Relaxed crystal structures

AgNb2Se4 (P3m1), relaxed in r2SCAN+rVV10:
{"group": "P3m1", "cell": {"a": 3.498, "c": 14.078}, "sites": [["Ag", "1a", 0, 0, 0], ["Nb", "1a", 0, 0, 0.2522], ["Nb", "1b", "1/3", "2/3", 0.7047], ["Se", "1a", 0, 0, 0.5895], ["Se", "1a", 0, 0, 0.8214], ["Se", "1b", "1/3", "2/3", 0.1338], ["Se", "1b", "1/3", "2/3", 0.3675]]}

AgNb2Se4 (Pmc21), relaxed in r2SCAN+rVV10:
{"group": "Pmc2_1", "cell": {"a": 3.489, "b": 6.066, "c": 15.029}, "sites": [["Ag", "2a", 0, 0.3738, 0.027], ["Nb", "2a", 0, 0.3322, 0.2551], ["Nb", "2b", 0.5, 0.8562, 0.2566], ["Se", "2a", 0, 0.6832, 0.1487], ["Se", "2a", 0, 0.6746, 0.3623], ["Se", "2b", 0.5, 0.1704, 0.1423], ["Se", "2b", 0.5, 0.1797, 0.3681]]}

CuAl2Se4 (I-42m), relaxed in r2SCAN+rVV10:
{"group": "I-42m", "cell": {"a": 5.27, "c": 11.555}, "sites": [["Cu", "2a", 0, 0, 0], ["Al", "4d", 0, 0.5, 0.25], ["Se", "8i", 0.2362, 0.2362, 0.3798]]}

CuAl2Se4 (I-4), relaxed in r2SCAN+rVV10:
{"group": "I-4", "cell": {"a": 5.518, "c": 10.648}, "sites": [["Cu", "2a", 0, 0, 0], ["Al", "2b", 0, 0, 0.5], ["Al", "2c", 0, 0.5, 0.25], ["Se", "8g", 0.2604, 0.2395, 0.1303]]}

CuAl2Se4 (I-4), relaxed in LDA:
{"group": "I-4", "cell": {"a": 5.339, "c": 10.697}, "sites": [["Cu", "2a", 0, 0, 0], ["Al", "2b", 0, 0, 0.5], ["Al", "2c", 0, 0.5, 0.25], ["Se", "8g", 0.2663, 0.2265, 0.1328]]}

LaTb2Se4 (Cmcm), relaxed in r2SCAN+rVV10:
{"group": "Cmcm", "cell": {"a": 4.067, "b": 13.429, "c": 13.809}, "sites": [["La", "4c", 0, 0.1204, 0.25], ["Tb", "8f", 0, 0.3688, 0.0659], ["Se", "4a", 0, 0, 0], ["Se", "4c", 0, 0.4562, 0.25], ["Se", "8f", 0, 0.2727, 0.6202]]}

LaTb2Se4 (I-42d), relaxed in r2SCAN+rVV10:
{"group": "I-42d", "cell": {"a": 8.805, "c": 8.816}, "sites": [["La", "4a", 0, 0, 0], ["Tb", "8d", 0.3911, 0.25, 0.125], ["Se", "16e", 0.0729, 0.3252, 0.9414]]}

TiTa2Se4 (C2/m), relaxed in r2SCAN+rVV10:
{"group": "C2/m", "cell": {"a": 13.966, "b": 3.451, "c": 6.284, "beta": 114.6}, "sites": [["Ti", "2a", 0, 0, 0], ["Ta", "4i", 0.256, 0, 0.3228], ["Se", "4i", 0.1021, 0, 0.4487], ["Se", "4i", 0.3602, 0, 0.0222]]}
